Relaxed structures: amorphous SiO2/HfO2 with an oxide layer of 75% Na and 25% Ba

Each slab has the added oxide between SiO2 below and HfO2 above. Learned potentials melted, quenched and relaxed it. DFT then relaxed only its middle, for up to 12 steps.

A slab (Ba2Hf24Na6O101Si24), relaxed in r2SCAN:
157
Lattice="10.5 0 0 0 10.5 0 0 0 29" pbc="T T F"
O 5.676 0.878 5.337
O 5.989 3.707 5.47
O 4.788 8.552 5.553
O 7.83 5.786 5.745
O 5.156 6.067 6.1
Si 5.959 2.256 6.22
Si 6.423 5.077 6.246
O -0.001 6.681 6.192
O 2.629 6.923 6.232
Si 5.198 10.013 6.156
Si 4.192 7.309 6.459
O 2.158 2.069 6.614
O 1.403 4.589 6.609
Si 8.938 6.659 6.6
O 8.448 8.192 6.593
O 8.978 0.225 6.828
O 7.445 2.252 6.843
O 3.774 10.405 6.826
Si 1.363 6.176 6.932
O 10.113 2.678 7.135
O 6.44 9.789 7.178
O 4.737 2.256 7.32
Si 1.163 3.161 7.296
Si 3.377 1.341 7.41
Si 8.837 1.728 7.44
Si 8.029 9.513 7.386
O 6.666 4.734 7.84
O 8.926 6.031 8.11
O 4.245 7.67 8.057
O 1.363 6.406 8.56
O 6.693 7.176 8.681
Si 7.486 5.762 8.794
O 2.813 1.052 8.907
O 1.645 3.34 8.851
O 8.643 1.626 9.048
O 8.263 9.516 8.996
Si 5.213 7.354 9.297
Na 2.639 9.435 9.656
Si 2.408 2.413 9.892
O 4.588 5.949 9.888
Si 8.692 0.232 9.994
Si 1.244 6.512 10.213
O 7.733 5.348 10.311
O 3.729 3.272 10.368
O 5.48 8.539 10.383
O 10.171 0.146 10.647
O 1.877 7.82 10.748
Si 3.744 4.904 10.843
O 2.14 5.235 10.833
O 10.189 6.234 10.774
O 1.337 2.161 11.064
O 7.482 10.439 11.071
Si 8.641 6.276 11.332
O 7.931 7.756 11.409
Si 6.751 8.933 11.479
Si 0.873 0.67 11.704
O 2.254 10.407 11.712
O 4.487 4.9 12.247
Ba 5.074 1.252 12.339
Na 0.394 4.251 12.276
Na 3.046 8.457 12.606
O 8.622 5.412 12.695
O 6.019 9.275 12.817
O 0.069 0.929 13.086
Si 4.794 5.674 13.71
O 6.357 6.286 13.656
O 3.783 6.856 13.967
Si 7.813 5.687 14.14
O 0.542 3.347 14.205
O 4.69 1.092 14.511
Si 0.414 1.794 14.484
O 4.791 4.439 14.737
O 8.915 6.689 14.805
Na 5.564 8.425 14.981
Na 8.948 9.826 15.048
O 1.736 1.131 15.119
O 7.545 4.476 15.128
O 9.606 1.51 15.467
Na 2.449 7.398 15.765
Hf 3.498 0.768 15.966
O 3.721 9.297 16.063
Hf 5.899 3.684 16.191
O 7.106 2.117 16.271
Si 8.965 7.396 16.311
O 7.622 8.294 16.277
O 10.325 8.31 16.313
Ba 0.246 4.334 16.6
Si 8.541 1.609 16.765
O 4.233 2.586 16.823
O 8.463 0.134 17.355
O 9.033 6.184 17.417
O 2.296 5.369 17.734
O 2.216 0.065 17.767
O 9.197 2.706 17.803
O 5.391 4.825 17.783
O 5.454 7.811 17.796
O 5.391 10.498 17.802
O 2.085 7.993 17.935
Hf 3.845 9.044 18.152
Hf 7.133 9.125 18.191
Hf 3.439 3.769 18.305
Hf 0.391 9.082 18.268
O 1.675 2.775 18.374
O 9.017 8.523 18.625
Hf 5.494 6.338 19.272
Hf 2.101 1.15 19.443
O 6.964 2.445 19.363
Hf 2.157 6.512 19.39
Hf 5.553 1.114 19.494
Hf 9.005 6.628 19.474
O 3.879 2.307 19.624
Hf 8.666 3.308 19.642
O 7.12 7.44 19.585
O 0.391 7.481 19.648
O 3.854 7.539 19.656
O 10.25 4.8 19.798
O 7.511 4.945 19.846
O 0.452 10.423 19.794
O 3.718 5.041 19.92
O 6.951 10.181 19.93
O 3.716 10.265 19.892
O 1.952 1.009 21.558
O 5.451 1.013 21.559
O 8.944 1.014 21.559
O 1.953 6.259 21.557
O 5.45 6.262 21.557
O 8.944 6.263 21.558
O 1.956 3.733 21.749
O 5.456 3.736 21.755
O 8.956 3.738 21.755
O 1.957 8.984 21.75
O 5.457 8.986 21.755
O 8.955 8.988 21.755
Hf 0.206 4.85 22.041
Hf 3.706 4.851 22.042
Hf 7.205 4.853 22.044
Hf 0.206 10.1 22.042
Hf 3.707 10.1 22.043
Hf 7.205 10.103 22.046
Hf 1.956 2.264 23.142
Hf 5.456 2.265 23.145
Hf 8.955 2.267 23.144
Hf 1.956 7.513 23.14
Hf 5.456 7.513 23.143
Hf 8.955 7.516 23.143
O 0.203 0.971 23.512
O 3.706 0.971 23.514
O 7.201 0.974 23.519
O 0.203 6.221 23.51
O 3.706 6.22 23.513
O 7.201 6.223 23.516
O 0.208 3.412 23.568
O 3.704 3.412 23.569
O 7.207 3.415 23.57
O 0.208 8.661 23.567
O 3.705 8.662 23.569
O 7.207 8.665 23.571

A slab (Ba2Hf24Na6O101Si24), relaxed in r2SCAN:
157
Lattice="10.5 0 0 0 10.5 0 0 0 28" pbc="T T F"
O 0.797 4.043 5.044
O 8.543 4.627 5.02
O 10.306 6.548 5.042
O 1.223 1.496 5.051
O 3.434 2.932 5.336
O 5.775 4.204 5.281
O 0.224 9.252 5.38
Si 10.056 5 5.525
Si 1.808 2.898 5.66
Si 1.114 0.074 5.833
Si 7.151 4.893 5.844
O 6.842 6.506 5.876
O 2.092 7.518 5.872
Si 0.482 7.724 5.924
O 2.669 10.062 5.886
Si 4.738 3.371 6.238
O 4.549 8.046 6.182
Si 3.081 8.616 6.52
Si 5.918 7.465 6.813
O 5.706 2.26 7.009
O 0.391 0.531 7.201
O 10.038 4.964 7.156
O 1.788 3.089 7.298
O 7.397 4.171 7.291
O 6.677 8.809 7.295
O 8.363 1.619 7.386
O 4.088 4.281 7.435
O 0.072 7.45 7.5
Si 7.131 2.637 7.776
Si 9.507 0.617 8.008
O 5.611 6.534 8.106
O 2.691 8.867 8.085
O 8.942 9.605 8.113
Si 2.647 4.184 8.17
O 1.87 5.605 8.16
Si 0.286 5.98 8.18
Si 7.537 9.067 8.641
O 6.95 2.587 9.395
O 9.761 1.139 9.495
Si 6.314 6.62 9.529
O 7.562 7.672 9.466
O 6.818 10.198 9.527
O 3.22 3.708 9.612
O 10.275 5.955 9.722
Si 2.769 9.32 9.663
O 6.859 5.235 10.039
Na 10.417 8.231 9.951
O 1.901 0.137 10.145
O 4.31 9.731 10.053
Na 3.086 6.194 10.258
O 0.901 3.929 10.405
O 2.18 8.1 10.455
O 5.186 7.083 10.636
Si 5.703 10.167 10.711
Si 9.458 0.668 11.015
Si 6.855 2.263 10.979
Si 2.383 3.531 11.002
O 5.665 1.187 11.276
O 9.332 9.621 11.272
Si 10.477 5.058 11.371
O 8.215 1.594 11.561
O 8.869 4.938 11.62
Si 7.308 5.033 11.58
Si 1.739 0.74 11.673
O 2.626 2.109 11.725
O 6.2 9.096 11.841
O 0.197 1.236 11.9
O 6.631 3.59 11.92
O 2.995 4.641 12.024
O 0.704 6.343 12.127
Si 5.721 7.567 12.129
O 6.836 6.38 12.45
Na 2.72 8.336 12.498
O 0.288 4.144 12.762
O 2.092 10.353 12.936
O 4.626 7.685 13.261
Hf 1.789 5.14 13.506
Ba 10.434 8.651 13.494
Ba 9.395 2.473 14.235
O 2.447 6.899 14.263
Na 3.036 1.786 14.442
Na 7.513 6.688 14.82
Si 3.925 7.369 14.828
O 2.2 3.984 15.063
O 8.74 8.963 15.126
O 8.385 4.412 15.165
O 5.132 6.353 15.263
O 3.591 8.794 15.516
O 7.647 1.046 16.525
O 3.338 1.017 16.575
O 0.067 3.089 16.604
Na 5.324 10.165 16.599
O 0.241 0.158 16.783
O 0.103 5.658 16.872
O 3.316 6.044 16.859
O 7.265 6.108 16.909
Hf 8.688 9.828 16.863
Hf 1.836 4.429 17.029
Hf 8.762 4.514 17.046
Hf 5.323 5.152 16.954
Hf 2.299 9.862 17.065
O 3.957 3.668 17.39
O 6.683 3.659 17.434
O 6.89 8.971 17.462
O 1.523 8.111 17.736
O 3.84 9.098 18.117
Hf 0.091 1.79 18.206
O 9.186 8.284 18.16
Hf 3.554 1.945 18.337
Hf 7.254 1.905 18.296
Hf 0.094 6.913 18.432
Hf 3.361 7.249 18.43
Hf 7.326 7.358 18.418
O 1.751 3.029 18.492
O 8.953 3.05 18.503
O 5.317 6.264 18.687
O 1.927 0.519 18.806
O 8.873 0.541 18.829
O 5.386 1.114 18.758
O 1.835 5.814 18.933
O 8.846 5.836 18.904
O 0.105 1.824 20.516
O 3.611 1.82 20.511
O 7.116 1.821 20.511
O 0.114 7.076 20.525
O 3.62 7.075 20.517
O 7.115 7.074 20.52
O 3.615 4.547 20.702
O 7.114 4.546 20.711
O 0.112 4.55 20.714
O 0.11 9.796 20.717
O 3.611 9.795 20.71
O 7.114 9.793 20.713
Hf 1.861 0.413 21
Hf 5.363 0.409 20.994
Hf 8.861 0.413 21.001
Hf 1.865 5.666 21.001
Hf 5.365 5.664 20.999
Hf 8.862 5.665 21.007
Hf 0.111 3.077 22.101
Hf 3.613 3.078 22.093
Hf 7.112 3.073 22.098
Hf 0.112 8.329 22.11
Hf 3.614 8.326 22.104
Hf 7.112 8.326 22.107
O 1.86 1.785 22.468
O 5.364 1.781 22.463
O 8.858 1.782 22.474
O 1.866 4.226 22.523
O 5.36 4.223 22.524
O 8.86 4.224 22.531
O 1.871 7.034 22.475
O 5.364 7.031 22.477
O 8.862 7.033 22.482
O 1.862 9.477 22.531
O 5.362 9.475 22.527
O 8.86 9.477 22.535

A slab (Ba2Hf24Na6O101Si24), relaxed in r2SCAN:
157
Lattice="10.5 0 0 0 10.5 0 0 0 29" pbc="T T F"
O 4.267 8.167 5.413
O 4.216 2.88 5.542
O 5.078 5.465 5.467
O 3.462 0.288 5.656
O 1.594 2.156 5.935
O 9.48 2.924 5.853
O 6.843 3.628 5.906
Si 5.203 6.975 6.092
O 1.657 8.867 6.052
Si 3.172 1.799 6.213
Si 5.261 3.991 6.167
O 6.788 7.422 6.195
Si 3.259 9.254 6.163
O 10.28 0.239 6.289
O 8.656 5.58 6.376
O 9.494 8.159 6.425
Si 0.085 1.847 6.485
Si 8.335 3.964 6.48
Si 0.212 9.227 6.776
Si 8.275 7.118 6.856
O 4.516 6.729 7.532
O 3.715 9.208 7.734
O 3.427 1.845 7.823
O 4.916 3.97 7.779
O 0.013 2.103 8.086
O 8.313 3.641 8.061
O 0.502 9.185 8.394
O 8.092 7.309 8.477
Si 3.869 7.798 8.532
Si 4.4 2.756 8.752
Si 9.313 2.744 8.954
O 2.362 7.375 8.96
O 5.733 1.923 9.147
Si 1.019 8.114 9.501
O 8.374 1.629 9.634
O 10.359 6.996 9.728
Si 8.812 7.434 9.859
O 4.646 7.894 9.946
O 3.511 3.31 9.979
O 9.957 3.788 10.012
O 8.625 8.98 10.28
Si 6.933 1.747 10.38
O 7.976 6.484 10.844
O 1.131 8.924 10.884
O 7.052 0.351 11.328
Si 2.875 2.785 11.374
O 6.964 3.075 11.37
O 1.252 2.625 11.453
Si 0.101 3.793 11.48
Si 4.264 7.681 11.518
O 3.573 1.35 11.638
Si 8.187 9.677 11.668
O 3.082 6.611 11.816
O 0.912 5.131 11.93
O 3.919 9.146 12.118
Si 7.17 6.83 12.194
O 5.571 6.983 12.177
O 9.599 10.227 12.298
Si 0.564 9.366 12.359
O 9.366 3.604 12.529
O 3.226 3.954 12.483
O 7.659 8.381 12.606
Si 3.322 0.071 12.653
Si 7.716 3.741 12.734
Si 2.38 5.408 12.673
O 1.708 10.451 12.81
O 7.491 5.429 13.005
O 0.399 8.231 13.432
Na 10.18 6.196 13.948
O 4.127 0.518 13.963
Na 4.999 2.71 14
O 7.197 3.026 14.032
O 2.16 5.676 14.213
Na 10.436 0.673 14.806
O 2.01 0.632 15.468
Si 3.593 0.556 15.608
Na 8.409 4.04 15.714
Ba 1.959 8.071 15.659
Ba 1.686 3.377 15.768
O 4.27 1.998 16.049
Na 7.218 1.36 16.139
O 9.742 2.295 16.12
O 9.52 5.96 16.063
O 4.165 9.612 16.123
Na 7.457 7.193 16.165
O 5.766 7.465 17.8
O 0.541 7.794 17.805
O 8.445 0.478 17.932
O 5.763 0.617 17.879
O 0.495 4.09 17.854
O 3.187 4.135 17.89
O 5.708 4.141 17.864
O 3.248 7.5 17.907
O 0.463 0.477 17.973
O 8.457 4.075 17.955
Hf 9.757 5.84 18.04
O 8.503 7.719 18.002
O 3.25 0.608 18.066
Hf 9.773 2.288 18.12
Hf 4.529 2.342 18.232
Hf 4.544 9.352 18.197
Hf 4.567 5.817 18.381
Hf 9.805 9.357 18.469
Hf 1.856 0.6 19.497
Hf 7.113 0.598 19.471
Hf 1.842 4.108 19.459
Hf 7.144 4.08 19.467
Hf 1.881 7.601 19.462
Hf 7.13 7.567 19.483
O 0.766 2.352 19.624
O 0.762 5.894 19.554
O 6.011 9.304 19.623
O 5.986 2.356 19.672
O 5.973 5.835 19.789
O 8.502 2.306 19.88
O 3.284 2.402 19.903
O 3.275 5.835 19.942
O 8.509 5.854 19.85
O 0.742 9.313 19.877
O 3.293 9.287 19.869
O 8.498 9.356 20
O 2.12 0.592 21.597
O 7.37 0.589 21.598
O 2.12 4.09 21.599
O 7.368 4.092 21.599
O 2.12 7.591 21.596
O 7.37 7.587 21.596
O 4.648 0.592 21.798
O 9.9 0.588 21.797
O 4.648 4.094 21.797
O 9.898 4.086 21.798
O 4.649 7.592 21.795
O 9.899 7.589 21.795
Hf 3.537 2.342 22.082
Hf 8.787 2.337 22.083
Hf 3.537 5.843 22.082
Hf 8.788 5.838 22.081
Hf 3.537 9.341 22.082
Hf 8.788 9.34 22.082
Hf 0.876 0.587 23.185
Hf 6.123 0.59 23.184
Hf 0.874 4.086 23.184
Hf 6.122 4.091 23.185
Hf 0.873 7.587 23.183
Hf 6.125 7.59 23.183
O 2.171 2.339 23.555
O 4.977 2.344 23.61
O 7.418 2.339 23.554
O 10.23 2.337 23.609
O 2.171 5.841 23.555
O 4.98 5.844 23.609
O 7.422 5.842 23.556
O 10.231 5.838 23.607
O 2.171 9.339 23.555
O 4.979 9.34 23.609
O 7.42 9.342 23.553
O 10.23 9.338 23.608

A slab (Ba2Hf24Na6O101Si24), relaxed in r2SCAN:
157
Lattice="10.5 0 0 0 10.5 0 0 0 29" pbc="T T F"
O 6.141 0.869 5.42
O 4.824 8.987 5.541
O 6.362 3.542 5.646
O 5.346 5.989 5.598
O 8.602 1.873 5.707
O 3.577 0.885 6.04
Si 7.016 2.098 6.047
Si 4.957 0.007 6.148
O 0.947 1.643 6.181
O 10.083 3.88 6.17
O 9.335 6.486 6.231
Si 5.143 7.518 6.208
O 1.465 5.712 6.274
Si 9.977 2.309 6.516
Si 5.979 4.816 6.576
Si 10.425 5.354 6.726
O 6.708 7.78 6.688
O 1.809 9.721 6.832
Si 2.174 0.802 6.861
Si 7.979 6.825 7.106
O 3.753 7.246 7.071
O 7.331 5.355 7.295
Si 2.366 6.455 7.425
O 6.782 2.084 7.659
O 5.356 10.391 7.745
O 5.014 4.557 7.857
O 1.222 7.476 7.97
O 9.706 1.882 8.062
Si 1.21 9.049 8.18
O 10.347 5.186 8.341
O 8.545 7.534 8.426
Si 6.513 0.741 8.516
O 2.41 1.189 8.457
O 10.334 9.829 8.455
O 7.905 10.429 8.535
O 2.702 5.34 8.552
Si 9.359 0.531 8.896
Si 4.13 4.897 9.173
O 1.987 9.592 9.659
Si 10.147 4.994 9.916
O 4.787 6.128 9.938
Si 2.159 0.755 9.964
O 6.099 0.797 10.043
O 9.346 3.564 10.143
Si 8.463 7.536 10.056
O 4.021 3.621 10.211
O 9.31 0.871 10.457
O 9.426 6.3 10.519
O 6.943 7.338 10.515
O 1.073 1.77 10.614
Na 7.239 3.3 10.63
O 3.474 1.091 10.834
O 0.922 4.424 10.781
O 8.955 8.862 10.804
Si 0.107 2.99 11.114
Si 5.869 6.302 11.169
Si 4.059 2.521 11.426
Na 3.457 8.707 11.488
Si 6.119 0.632 11.683
O 6.542 5.017 11.75
Si 9.079 10.255 11.679
O 5.618 2.211 11.881
O 7.607 0.309 12.197
O 4.966 7.136 12.23
O 5.119 10.113 12.385
O 9.967 2.904 12.574
O 3.317 2.851 12.823
O 10.195 10.2 12.752
O 10.144 5.455 13.618
Na 6.297 3.887 13.702
Na 8.295 6.805 13.756
Si 9.912 3.921 13.934
Si 4.851 7.209 13.868
O 3.534 8.187 14.053
O 2.818 0.597 14.319
Si 3.503 2.078 14.299
O 5.102 1.616 14.44
O 6.075 8.132 14.425
Hf 4.537 9.958 14.386
O 4.804 5.736 14.457
O 8.456 3.751 14.688
O 0.53 3.119 14.814
Ba 0.889 7.264 15.031
Ba 10.192 0.508 15.191
O 8.968 8.517 15.153
O 3.184 3.035 15.522
O 7.729 0.381 15.89
O 2.306 5.377 15.909
O 5.995 3.755 16.012
Hf 7.334 8.906 16.072
O 5.386 10.045 16.097
Hf 4.221 4.874 16.206
Hf 6.146 1.631 16.319
Hf 1.314 3.749 16.538
Hf 8.079 4.402 16.662
O 7.551 6.334 16.781
O 10.07 4.534 16.972
O 4.603 6.354 17.447
O 0.65 7.413 17.441
O 0.854 1.981 17.471
O 7.614 2.526 17.524
O 4.698 1.667 17.612
O 7.53 8.703 18.051
O 3.166 4.143 18.202
O 8.096 4.79 18.816
Hf 7.63 6.853 18.773
O 0.535 9.87 18.905
Hf 0.56 1.237 19.229
Hf 4.142 2.579 19.222
Hf 0.707 7.92 19.206
Hf 4.188 5.838 19.251
O 5.475 4.155 19.381
Hf 7.394 3.036 19.458
Na 10.381 4.751 19.555
O 9.244 1.967 19.841
O 2.401 6.819 19.815
O 5.886 6.861 19.822
O 9.431 7.028 19.783
Na 6.71 9.888 19.804
O 2.385 1.742 19.888
O 5.93 1.662 19.925
O 0.593 3.125 21.534
O 4.087 3.128 21.532
O 7.595 3.125 21.53
O 0.592 8.374 21.529
O 4.087 8.377 21.529
O 7.594 8.375 21.526
O 0.596 0.598 21.723
O 4.095 0.602 21.722
O 7.596 0.6 21.724
O 0.597 5.847 21.724
O 7.597 5.849 21.718
O 4.094 5.851 21.723
Hf 2.345 1.719 22.016
Hf 5.846 1.717 22.015
Hf 9.347 1.716 22.016
Hf 2.345 6.968 22.015
Hf 5.847 6.967 22.01
Hf 9.347 6.966 22.011
Hf 0.596 4.381 23.117
Hf 4.095 4.384 23.115
Hf 7.597 4.383 23.111
Hf 0.595 9.63 23.113
Hf 4.094 9.633 23.113
Hf 7.596 9.629 23.111
O 2.346 0.283 23.542
O 5.845 0.281 23.541
O 9.346 0.279 23.543
O 2.344 3.092 23.488
O 5.844 3.092 23.483
O 9.346 3.089 23.486
O 2.348 5.534 23.545
O 5.848 5.532 23.538
O 9.344 5.532 23.54
O 2.343 8.341 23.484
O 5.845 8.341 23.478
O 9.345 8.338 23.481

A slab (Ba2Hf24Na6O101Si24), relaxed in r2SCAN:
157
Lattice="10.5 0 0 0 10.5 0 0 0 29" pbc="T T F"
O 1.266 4.502 5.442
O 9.204 5.132 5.619
O 0.423 7.21 5.551
O 2.024 1.841 5.768
O 6.231 4.824 5.807
O 1.295 9.807 5.836
O 7.524 7.031 5.876
Si 0.225 5.643 6.007
O 9.134 9.117 5.991
O 6.347 9.361 5.957
O 3.734 3.728 6.151
Si 7.704 5.474 6.214
Si 2.143 3.384 6.271
Si 0.193 8.676 6.276
Si 7.675 8.526 6.438
O 3.873 10.435 6.359
Si 2.305 0.413 6.501
Si 4.957 4.532 6.836
Si 5.14 9.681 7.033
O 4.251 5.845 7.474
O 0.579 5.734 7.601
O 1.551 3.405 7.813
O 7.866 5.01 7.762
O 4.654 8.32 7.772
O 0.396 8.59 7.867
O 2.048 0.667 8.085
O 5.615 3.677 8.053
O 7.579 8.41 8.063
O 5.914 10.472 8.234
O 7.849 2.363 8.502
Si 7.139 3.821 8.582
Si 4.088 7.032 8.562
Si 1.022 4.642 8.725
O 2.556 7.418 8.912
O 10.281 1.359 9.088
Si 7.001 9.549 9.057
Si 1.189 8.236 9.216
Si 1.215 0.718 9.438
O 8.299 10.417 9.396
Si 8.725 1.446 9.515
O 10.223 4.654 9.72
O 2.237 4.915 9.792
O 4.92 6.627 9.873
O 1.31 9.658 10.039
O 7.145 4.291 10.123
O 0.189 7.331 10.129
O 6.454 8.961 10.431
O 1.848 1.653 10.553
Si 10.222 5.914 10.788
O 8.51 1.848 11.041
Si 2.293 4.975 11.446
O 8.728 6.067 11.363
Si 7.523 4.963 11.528
Si 4.906 6.574 11.499
O 0.864 5.621 11.904
O 3.522 5.871 11.936
Si 5.922 9.323 11.978
O 5.049 0.128 12.107
Si 1.565 2.237 12.057
O 2.525 3.537 12.101
O 6.176 5.704 12.06
O 4.854 8.025 12.165
Na 3.034 9.742 12.191
O 0.047 2.765 12.258
Si 8.955 2.467 12.496
O 8.047 3.854 12.588
Ba 9.507 9.5 12.931
O 1.937 1.022 13.013
O 7.112 9.211 13.035
O 8.662 1.432 13.645
Na 6.347 0.911 13.815
O 1.604 9.45 14.746
Hf 2.263 0.955 15.04
O 2.393 2.948 15.041
O 10.309 4.646 15.091
O 9.406 8.166 15.118
Ba 5.53 4.491 15.152
O 7.495 6.031 15.777
O 3.953 0.538 15.929
O 6.19 1.844 15.853
Hf 9.389 6.179 15.882
O 0.554 1.192 15.994
O 3.979 6.33 16.066
Na 7.127 8.422 16.054
Na 3.66 8.631 16.091
Hf 0.929 3.499 16.237
Hf 0.367 9.043 16.241
Na 8.378 1.632 16.266
O 0.597 7.141 16.831
Si 5.24 1.026 16.868
O 5.79 10.026 17.315
O 9.89 2.816 17.46
O 9.553 10.086 17.53
O 1.696 4.856 17.629
O 1.771 9.77 17.604
O 5.478 4.595 17.704
O 2.084 2.263 17.886
O 9.58 5.525 17.856
Hf 3.909 5.926 17.921
Na 7.087 6.113 18.074
Hf 0.464 1.101 18.194
O 4.947 1.86 18.243
Si 0.613 6.287 18.401
O 7.555 8.138 18.419
O 4.95 7.425 18.595
O 7.617 2.515 18.826
O 2.236 6.94 18.768
Hf 5.762 9.151 19.147
Hf 5.86 3.382 19.229
Hf 9.1 3.731 19.22
O 0.013 7.661 19.229
Hf 9.006 9.065 19.278
Hf 1.96 3.614 19.359
Hf 2.054 8.857 19.371
O 0.268 2.44 19.747
O 3.794 4.503 19.688
O 3.831 9.804 19.742
O 7.402 4.821 19.821
O 0.514 5.093 19.756
O 0.447 10.201 19.804
O 7.393 10.195 19.883
O 2.124 3.667 21.442
O 5.628 3.659 21.445
O 9.124 3.663 21.443
O 2.119 8.914 21.442
O 5.625 8.91 21.448
O 9.116 8.913 21.446
O 2.124 0.938 21.644
O 9.122 0.938 21.646
O 2.122 6.19 21.628
O 5.621 6.184 21.636
O 9.119 6.187 21.632
O 5.625 0.934 21.651
Hf 0.371 5.073 21.92
Hf 3.87 5.071 21.926
Hf 7.371 5.068 21.926
Hf 0.371 10.323 21.932
Hf 3.872 10.323 21.938
Hf 7.373 10.321 21.939
Hf 2.124 2.409 23.028
Hf 5.626 2.406 23.033
Hf 9.126 2.409 23.03
Hf 2.12 7.654 23.021
Hf 5.622 7.651 23.026
Hf 9.12 7.652 23.024
O 0.373 3.698 23.393
O 3.872 3.697 23.398
O 7.376 3.696 23.401
O 0.372 6.502 23.448
O 0.367 8.943 23.397
O 3.867 8.942 23.4
O 7.37 8.94 23.406
O 0.375 1.258 23.459
O 3.874 1.257 23.465
O 7.376 1.255 23.467
O 3.869 6.502 23.452
O 7.371 6.5 23.453

A slab (Ba2Hf24Na6O101Si24), relaxed in r2SCAN:
157
Lattice="10.5 0 0 0 10.5 0 0 0 29" pbc="T T F"
O 4.432 2.27 5.497
O 1.666 3.479 5.614
O 6.175 0.134 5.783
O 9.395 3.806 5.842
O 7.003 2.709 5.915
Si 5.783 1.675 6.224
Si 3.135 2.977 6.23
O 8.606 9.774 6.166
O 6.801 7.912 6.439
O 7.207 5.324 6.457
O 0.163 8.031 6.489
Si 0.353 3.848 6.566
Si 7.929 3.869 6.568
Si 7.053 9.508 6.609
O 0.58 0.2 6.723
O 3.737 4.37 6.795
O 2.503 6.864 6.942
Si 10.016 9.482 6.906
O 2.725 1.775 7.236
O 0.433 5.36 7.182
Si 6.63 6.561 7.344
Si 0.928 6.899 7.395
Si 3.577 5.791 7.541
O 5.041 6.431 7.633
Si 1.262 1.297 7.726
O 0.365 2.667 7.712
O 5.627 1.62 7.859
O 8.175 3.65 8.155
O 6.676 9.743 8.182
O 9.646 9.429 8.474
O 7.392 6.573 8.789
Si 6.426 0.661 8.917
O 2.892 5.455 8.973
O 0.65 7.372 8.951
O 1.536 0.612 9.154
O 7.923 1.244 9.179
Si 7.75 2.845 9.458
O 6.178 3.163 9.715
Si 10.232 8.519 9.65
Si 7.804 6.926 10.313
O 5.755 0.399 10.365
O 8.938 8.053 10.45
Si 3.12 5.25 10.589
Si 1.523 0.198 10.678
O 3.833 3.793 10.654
O 0.584 9.339 10.766
O 8.464 3.164 10.868
Si 5.32 3.411 11.067
O 8.534 5.684 11.052
O 4.17 6.367 11.14
O 6.504 7.335 11.133
O 2.947 10.306 11.257
O 0.853 1.412 11.486
Na 9.197 0.783 11.645
O 6.231 4.721 11.632
O 1.85 5.357 11.606
Si 8.011 4.393 11.864
Si 5.971 0.688 12.011
Si 5.554 6.335 12.008
O 5.444 2.258 12.131
Na 1.765 7.564 12.326
O 7.393 0.507 12.598
Si 3.277 10.313 12.882
O 4.885 10.386 12.931
Si 1.05 1.825 13.101
O 1.093 3.416 13.194
Si 2.045 4.726 13.236
O 8.291 4.171 13.354
O 2.514 1.153 13.492
O 3.567 4.512 13.458
O 5.725 6.491 13.524
O 2.715 9.035 13.597
O 10.331 1.177 13.861
Na 8.188 2.056 14.342
O 1.268 5.77 14.261
Ba 8.076 6.338 14.911
Na 4.534 7.708 14.875
Na 4.918 3.686 15.004
Ba 0.989 9.93 15.436
O 10.37 7.533 15.608
Na 6.102 10.344 15.608
O 6.447 2.195 15.678
Si 1.213 6.605 15.715
O 6.548 8.009 15.789
O 2.603 7.398 15.86
O 0.971 6.002 17.232
O 8.399 3.632 17.439
O 4.591 3.654 17.409
O 4.671 8.964 17.446
O 1.251 0.967 17.509
O 8.372 1.114 17.53
O 8.232 6.373 17.529
O 8.372 8.904 17.535
O 4.661 1.132 17.551
Hf 6.545 2.391 17.586
O 1.263 3.46 17.558
O 4.786 6.421 17.589
Hf 6.501 7.746 17.715
O 1.246 8.68 17.701
Hf 3.151 7.733 17.886
Hf 9.917 7.694 17.93
Hf 3.027 2.431 17.991
Hf 9.993 2.427 17.988
Hf 4.79 5.011 19.024
Hf 8.202 5.003 19.04
O 6.492 3.895 19.099
Hf 1.238 4.947 19.068
Hf 1.262 10.195 19.139
Hf 4.783 10.312 19.067
Hf 8.243 10.286 19.068
O 6.495 9.167 19.212
O 3.005 3.882 19.391
O 9.998 3.867 19.395
O 2.866 6.403 19.42
O 9.991 9.139 19.406
O 3.049 9.163 19.371
O 6.519 1.169 19.454
O 6.526 6.38 19.521
O 10.06 6.395 19.486
O 2.969 1.175 19.557
O 10.037 1.168 19.55
O 1.251 0.01 21.192
O 4.752 0.014 21.191
O 8.259 0.01 21.192
O 1.25 5.26 21.192
O 4.749 5.263 21.191
O 8.258 5.262 21.192
O 1.25 2.539 21.388
O 4.747 2.541 21.384
O 8.248 2.539 21.39
O 1.247 7.788 21.391
O 4.747 7.79 21.388
O 8.244 7.788 21.39
Hf 2.998 1.427 21.675
Hf 6.497 1.429 21.676
Hf 9.999 1.425 21.675
Hf 2.996 6.678 21.677
Hf 6.495 6.677 21.678
Hf 9.996 6.675 21.678
Hf 1.25 4.012 22.777
Hf 4.748 4.013 22.775
Hf 8.251 4.012 22.776
Hf 1.248 9.263 22.777
Hf 4.748 9.263 22.776
Hf 8.248 9.262 22.777
O 2.997 0.058 23.148
O 6.5 0.057 23.146
O 10 0.056 23.149
O 2.998 5.308 23.149
O 6.499 5.306 23.147
O 3 2.866 23.201
O 6.496 2.867 23.201
O 9.999 2.866 23.199
O 10 5.307 23.152
O 2.998 8.118 23.202
O 6.494 8.116 23.204
O 9.995 8.116 23.202
